Relaxed structures: P2/c GdTaO4(11-1) on P63mc ZnS(10-10) [4H polytype]

2 cells of GdTaO4(11-1) on 2 of ZnS(10-10), with [011] along [1-210]; the film is strained by +4.8% and −3.7% in the plane and −0.7% along its normal. The learned potential PET-MAD placed the film on the substrate, for up to three pairs of terminations. DFT then relaxed up to 6 Å on each side of the interface, with the rest of the substrate held and the rest of the film rigid, and the same atoms of each slab alone.

The interface (24 Gd, 96 O, 48 S, 24 Ta and 48 Zn atoms), relaxed in r2SCAN+rVV10:
240
Lattice="7.5918 0 0 0 12.425 0 0 0 51.2" pbc="T T F"
S 3.791 0.62 6.733
S 7.587 0.62 6.733
Zn -0.001 2.664 7.413
Zn 3.795 2.664 7.413
Zn 1.893 12.233 7.793
Zn 5.689 12.233 7.793
S 1.896 9.954 7.864
S 5.692 9.954 7.864
S 1.896 3.836 7.959
S 5.692 3.836 7.959
Zn 1.893 6.008 8.538
Zn 5.689 6.008 8.538
Zn 3.795 9.543 9.008
Zn 7.59 9.543 9.008
S 3.792 7.029 9.116
S 7.588 7.029 9.116
S 1.897 0.694 10.11
S 5.693 0.694 10.11
Zn 1.897 2.979 10.243
Zn 5.693 2.979 10.243
S 3.795 3.869 11.253
S 7.591 3.869 11.253
Zn 0 6.196 11.325
Zn 3.796 6.196 11.325
S 0 10.081 11.287
S 3.795 10.081 11.287
Zn 3.795 12.41 11.262
Zn 7.591 12.41 11.262
S 1.898 6.989 12.367
S 5.694 6.989 12.367
Zn 1.898 9.319 12.367
Zn 5.694 9.319 12.367
S 0 0.776 13.463
S 3.796 0.776 13.463
Zn 0 3.107 13.463
Zn 3.796 3.107 13.463
S 1.898 3.886 14.559
S 5.694 3.886 14.559
Zn 1.898 6.209 14.559
Zn 5.694 6.209 14.559
S 1.898 10.098 14.559
S 5.694 10.098 14.559
Zn 1.898 12.422 14.559
Zn 5.694 12.422 14.559
S 0 6.989 15.654
S 3.796 6.989 15.654
Zn 0 9.319 15.654
Zn 3.796 9.319 15.654
S 1.898 0.776 16.75
S 5.694 0.776 16.75
Zn 1.898 3.107 16.75
Zn 5.694 3.107 16.75
S 0 3.886 17.846
S 3.796 3.886 17.846
Zn 0 6.209 17.846
Zn 3.796 6.209 17.846
S 0 10.098 17.846
S 3.796 10.098 17.846
Zn 0 12.422 17.846
Zn 3.796 12.422 17.846
S 1.898 6.989 18.942
S 5.694 6.989 18.942
Zn 1.898 9.319 18.942
Zn 5.694 9.319 18.942
S 0 0.776 20.037
S 3.796 0.776 20.037
Zn 0 3.107 20.037
Zn 3.796 3.107 20.037
Zn 1.927 6.132 21.05
Zn 5.703 6.123 21.081
S 1.893 10.137 21.12
S 5.678 10.164 21.096
Zn 1.896 0.044 21.177
S 1.9 3.837 21.155
S 5.697 3.815 21.211
Zn 5.689 0.082 21.254
S 0.039 6.992 22.006
S 3.794 6.983 22.053
Zn 3.805 9.29 22.105
Zn 7.559 9.3 22.09
S 1.857 0.793 23.41
Zn 1.902 3.138 23.396
Zn 5.707 3.099 23.518
S 5.639 0.756 23.553
Zn 0.077 6.014 24.09
Zn 3.872 6.02 24.166
S 3.782 10.185 24.325
S 7.504 10.212 24.288
S 3.772 3.8 24.538
Zn 0.016 0.117 24.637
S 0.047 3.809 24.555
Zn 3.665 0.096 24.666
Zn 1.827 9.131 24.819
S 5.787 6.951 24.88
Zn 5.651 9.124 25.013
S 1.954 6.893 25.089
O 5.735 2.375 26.518
O 0.31 0.094 26.643
O 3.103 12.422 26.609
O 1.725 9.203 26.752
O 4.341 6.006 27.067
O 7.367 6.152 27.13
O 5.586 8.868 27.15
O 1.956 2.557 27.19
Gd 3.857 3.871 27.51
O 5.55 11.597 27.454
Gd 0.152 3.962 27.578
Ta 5.752 6.961 27.639
Ta 1.704 7.202 27.587
Gd 3.651 10.173 27.579
Gd 7.467 10.212 27.634
Ta 1.773 0.781 27.698
Ta 5.785 1.042 27.766
O 2.011 5.33 27.83
O 3.173 7.994 28.467
O 0.3 8.091 28.541
O 4.247 1.749 28.553
O 7.373 1.728 28.554
O 1.772 11.167 28.639
O 5.816 4.62 28.687
O 5.565 7.064 29.602
O 1.963 0.919 29.692
O 4.202 10.233 29.832
O 0.648 4.006 29.902
O 3.477 4.025 29.899
O 7.011 10.298 29.886
O 5.723 0.378 30.284
O 1.804 6.63 30.444
Ta 5.557 4.996 30.566
Ta 1.872 11.311 30.613
Gd 3.686 8.005 30.702
Gd 3.856 1.825 30.775
Gd 0.039 1.869 30.791
Gd 7.546 8.011 30.765
Ta 2.021 4.819 30.867
Ta 5.581 11.015 30.858
O 1.841 9.479 30.966
O 5.751 3.206 31.072
O 4.077 5.797 31.556
O 6.926 5.846 31.551
O 3.373 12.009 31.552
O 0.474 12.082 31.59
O 1.936 2.746 31.808
O 5.732 8.959 31.808
O 1.787 4.979 32.83
O 5.583 11.192 32.83
O 4.305 1.87 33.055
O 7.161 1.901 33.06
O 0.509 8.082 33.055
O 3.365 8.113 33.06
O 5.588 4.492 33.644
O 1.792 10.705 33.644
Ta 1.74 2.933 33.764
Ta 5.536 9.146 33.764
Gd 3.775 5.9 33.909
Gd 7.46 5.902 33.885
Gd 3.664 12.114 33.885
Gd 7.571 12.112 33.909
Ta 5.698 2.658 34.029
Ta 1.902 8.871 34.029
O 1.85 1.099 34.149
O 5.646 7.312 34.149
O 0.279 3.692 34.734
O 3.135 3.719 34.736
O 4.075 9.905 34.734
O 6.931 9.931 34.736
O 5.652 0.61 34.963
O 1.856 6.822 34.963
O 5.503 2.843 35.984
O 1.707 9.055 35.984
O 4.225 5.946 36.209
O 7.081 5.977 36.214
O 0.429 12.158 36.209
O 3.285 12.189 36.214
O 1.712 2.356 36.799
O 5.508 8.568 36.799
Ta 5.456 0.797 36.919
Ta 1.66 7.009 36.919
Gd 3.584 3.765 37.04
Gd 7.38 9.978 37.04
Gd 7.491 3.763 37.064
Gd 3.695 9.976 37.064
Ta 1.822 0.522 37.184
Ta 5.618 6.734 37.184
O 1.77 5.175 37.304
O 5.566 11.388 37.304
O 3.995 1.556 37.889
O 6.851 1.582 37.891
O 0.199 7.768 37.889
O 3.055 7.795 37.891
O 5.572 4.686 38.118
O 1.776 10.898 38.118
O 1.627 0.706 39.139
O 5.423 6.919 39.139
O 0.349 3.809 39.364
O 3.205 3.84 39.369
O 4.145 10.022 39.364
O 7.001 10.053 39.369
O 5.41 0.23 39.891
O 1.615 6.443 39.891
Gd 7.345 1.646 40.122
Ta 5.341 4.827 40.064
Gd 3.55 7.859 40.122
Ta 1.546 11.039 40.064
Gd 3.602 1.619 40.231
Gd 7.397 7.832 40.231
Ta 1.748 4.638 40.342
Ta 5.544 10.85 40.342
O 5.494 3.027 40.51
O 1.698 9.239 40.51
O 3.893 5.567 41.04
O 0.097 11.779 41.04
O 6.712 5.644 41.059
O 2.916 11.856 41.059
O 1.74 2.591 41.288
O 5.536 8.803 41.288
O 6.964 1.545 42.284
O 1.535 4.926 42.268
O 3.168 7.757 42.284
O 5.331 11.138 42.268
O 4.08 1.59 42.467
O 0.284 7.802 42.467
Gd 7.136 5.633 43.237
Gd 3.34 11.846 43.237
Ta 5.611 2.337 43.306
Ta 1.545 2.679 43.256
O 5.286 4.292 43.306
Ta 1.815 8.55 43.306
Ta 5.341 8.892 43.256
O 1.49 10.504 43.306
Gd 3.501 5.651 43.353
Gd 7.297 11.863 43.353
O 1.611 0.849 43.775
O 5.407 7.061 43.775
O 7.557 3.434 43.947
O 3.761 9.647 43.947
O 2.824 3.598 44.162
O 6.62 9.81 44.162
O 5.722 0.979 44.543
O 1.926 7.191 44.543

The strained slab of P2/c GdTaO4(11-1) alone (24 Gd, 96 O and 24 Ta atoms), relaxed in r2SCAN+rVV10:
144
Lattice="7.5918 0 0 0 12.425 0 0 0 32" pbc="T T F"
O 5.779 2.55 6.923
O 1.711 8.77 6.924
O 2.992 12.242 7.246
O 4.533 6.03 7.251
O 0.158 0.071 7.434
O 7.363 6.276 7.427
O 1.964 2.565 7.664
O 5.554 8.777 7.665
Ta 5.877 1.112 8.088
Gd 3.883 3.941 8.05
Gd 0.209 4.039 8.15
O 2.064 5.391 8.063
Ta 1.626 7.325 8.082
Gd 3.64 10.157 8.056
Gd 7.319 10.248 8.145
O 5.46 11.599 8.068
Ta 1.76 0.745 8.19
Ta 5.764 6.958 8.192
O 4.381 1.786 9.015
O 3.113 8.012 9.014
O 7.253 1.92 9.097
O 0.242 8.114 9.097
O 5.838 4.78 9.172
O 1.697 10.999 9.167
O 1.979 0.871 10.162
O 5.5 7.072 10.157
O 0.685 4.058 10.384
O 3.486 4.058 10.356
O 4.091 10.248 10.355
O 6.898 10.288 10.388
O 5.735 0.403 10.952
O 1.776 6.615 10.952
Ta 5.543 5.035 11.091
Ta 1.9 11.262 11.101
Gd 3.882 1.809 11.241
Gd 3.644 8.022 11.226
Gd 0.034 1.843 11.297
Gd 7.513 8.043 11.311
Ta 2.047 4.829 11.404
Ta 5.498 11.033 11.387
O 5.758 3.237 11.541
O 1.792 9.451 11.54
O 4.034 5.774 12.085
O 6.896 5.867 12.087
O 3.397 12.004 12.062
O 0.53 12.073 12.09
O 1.919 2.748 12.33
O 5.715 8.961 12.33
O 1.77 4.981 13.351
O 5.566 11.194 13.351
O 4.288 1.872 13.576
O 7.144 1.903 13.581
O 0.492 8.084 13.576
O 3.348 8.115 13.581
O 5.572 4.494 14.166
O 1.776 10.707 14.166
Ta 1.723 2.935 14.286
Ta 5.519 9.148 14.286
Gd 3.758 5.902 14.431
Gd 7.443 5.904 14.407
Gd 3.647 12.116 14.407
Gd 7.554 12.114 14.431
Ta 5.681 2.66 14.551
Ta 1.885 8.873 14.551
O 1.833 1.101 14.671
O 5.629 7.314 14.671
O 0.262 3.694 15.256
O 3.118 3.721 15.258
O 4.058 9.907 15.256
O 6.914 9.933 15.258
O 5.635 0.612 15.485
O 1.839 6.824 15.485
O 5.486 2.845 16.506
O 1.69 9.057 16.506
O 4.208 5.948 16.731
O 7.064 5.979 16.736
O 0.412 12.16 16.731
O 3.268 12.191 16.736
O 1.696 2.358 17.321
O 5.492 8.57 17.321
Ta 5.439 0.799 17.44
Ta 1.643 7.011 17.44
Gd 3.567 3.767 17.562
Gd 7.474 3.765 17.586
Gd 3.678 9.978 17.586
Gd 7.363 9.98 17.562
Ta 1.805 0.524 17.705
Ta 5.601 6.736 17.705
O 1.753 5.177 17.826
O 5.549 11.39 17.826
O 3.978 1.558 18.411
O 6.834 1.584 18.413
O 0.182 7.77 18.411
O 3.038 7.797 18.413
O 5.555 4.688 18.639
O 1.759 10.9 18.639
O 1.61 0.708 19.661
O 5.406 6.921 19.661
O 0.333 3.811 19.886
O 3.188 3.842 19.891
O 4.128 10.024 19.886
O 6.984 10.055 19.891
O 5.394 0.232 20.413
O 1.598 6.445 20.413
Gd 7.329 1.648 20.644
Ta 5.325 4.829 20.586
Gd 3.533 7.861 20.644
Ta 1.529 11.041 20.586
Gd 3.585 1.621 20.752
Gd 7.381 7.834 20.752
Ta 1.731 4.64 20.864
Ta 5.527 10.852 20.864
O 5.477 3.029 21.032
O 1.681 9.242 21.032
O 3.876 5.569 21.562
O 6.695 5.646 21.58
O 0.08 11.781 21.562
O 2.899 11.858 21.58
O 1.724 2.593 21.809
O 5.519 8.806 21.809
O 6.947 1.547 22.805
O 1.518 4.928 22.79
O 3.151 7.759 22.805
O 5.314 11.14 22.79
O 4.063 1.592 22.989
O 0.267 7.804 22.989
Ta 5.594 2.339 23.827
Ta 1.528 2.682 23.777
O 5.269 4.294 23.828
Gd 7.119 5.635 23.759
Ta 1.798 8.552 23.827
Ta 5.324 8.894 23.777
O 1.473 10.506 23.828
Gd 3.323 11.848 23.759
Gd 3.484 5.653 23.874
Gd 7.28 11.865 23.874
O 1.595 0.851 24.296
O 5.39 7.063 24.296
O 7.54 3.437 24.469
O 3.744 9.649 24.469
O 2.808 3.6 24.684
O 6.603 9.812 24.684
O 5.705 0.981 25.065
O 1.909 7.193 25.065
